Relaxed structures: Ce(001) on CaF2(111) (fluorite structure)

The metal film is strained to fit the substrate, and the learned potential PET-MAD placed it. DFT then relaxed the substrate's upper half and the film's two nearest planes, with the rest of the film rigid.

The strained film alone (24 Ce atoms), relaxed in r2SCAN+rVV10:
24
Lattice="5.7447 3.3167 0 -7.6596 6.6334 0 0 0 28.6843" pbc="T T F"
Ce 1.594 1.471 15.942
Ce -2.295 2.832 15.952
Ce 5.031 3.307 15.997
Ce 0.193 4.033 15.959
Ce -3.737 5.392 15.953
Ce -1.425 6.881 15.992
Ce 2.603 3.724 18.268
Ce -6.254 5.864 18.285
Ce 1.028 6.459 18.254
Ce -3.531 7.644 18.282
Ce -0.3 2.049 18.465
Ce -1.823 4.83 18.461
Ce 1.971 1.505 20.688
Ce -2.497 2.61 20.688
Ce 4.843 3.163 20.688
Ce 0.375 4.269 20.688
Ce -4.093 5.374 20.688
Ce -1.22 7.033 20.688
Ce -0.263 2.058 22.998
Ce 2.609 3.716 22.998
Ce -1.859 4.822 22.998
Ce -6.327 5.927 22.998
Ce 1.014 6.48 22.998
Ce -3.454 7.586 22.998

The substrate's slab alone (15 Ca and 30 F atoms), relaxed in r2SCAN+rVV10:
45
Lattice="5.7447 3.3167 0 -7.6596 6.6334 0 0 0 28.6843" pbc="T T F"
F 0.005 2.212 5.5
F -5.74 5.528 5.5
F -1.91 5.528 5.5
F 1.919 5.528 5.5
F -3.825 8.845 5.5
Ca -3.829 4.42 6.313
Ca 0.001 4.42 6.313
Ca 3.831 4.421 6.313
Ca -5.743 7.737 6.313
Ca -1.914 7.737 6.313
F -1.913 3.316 7.116
F 1.917 3.316 7.116
F -7.657 6.633 7.116
F -3.827 6.633 7.116
F 0.002 6.633 7.116
F 1.915 1.105 8.659
F -3.829 4.422 8.659
F 0.001 4.422 8.659
F 3.83 4.422 8.659
F -1.914 7.739 8.659
Ca 0 0 9.454
Ca -1.915 3.317 9.454
Ca 1.915 3.317 9.454
Ca -3.83 6.633 9.454
Ca 0 6.633 9.454
F 0 2.211 10.252
F 3.83 2.211 10.252
F -5.745 5.528 10.252
F -1.915 5.528 10.252
F 1.915 5.528 10.252
F -1.917 3.314 11.797
F 1.913 3.314 11.797
F -3.832 6.631 11.797
F -0.002 6.631 11.797
F -1.917 9.948 11.797
Ca -0.004 2.21 12.597
Ca 3.825 2.21 12.597
Ca -5.749 5.526 12.597
Ca -1.919 5.526 12.597
Ca 1.91 5.526 12.597
F 1.911 1.103 13.413
F -3.833 4.42 13.413
F -0.004 4.42 13.413
F 3.826 4.42 13.413
F -1.919 7.736 13.413

The strained film alone (24 Ce atoms), relaxed in r2SCAN+rVV10:
24
Lattice="5.7447 3.3167 0 -7.6596 6.6334 0 0 0 28.6843" pbc="T T F"
Ce 1.885 1.259 15.638
Ce -2.55 2.388 15.637
Ce 4.541 3.347 15.634
Ce 0.035 4.432 15.631
Ce -4.427 5.542 15.634
Ce -1.304 6.791 15.64
Ce -0.414 2.074 17.979
Ce 2.359 3.658 17.953
Ce -2.115 4.765 17.97
Ce -6.578 5.862 17.971
Ce 0.863 6.488 17.967
Ce -3.611 7.604 17.969
Ce 1.769 1.48 20.32
Ce -2.699 2.585 20.32
Ce 4.641 3.138 20.32
Ce 0.173 4.243 20.32
Ce -4.295 5.349 20.32
Ce -1.423 7.007 20.32
Ce -0.465 2.032 22.63
Ce 2.407 3.691 22.63
Ce -2.061 4.796 22.63
Ce -6.529 5.902 22.63
Ce 0.811 6.455 22.63
Ce -3.657 7.56 22.63
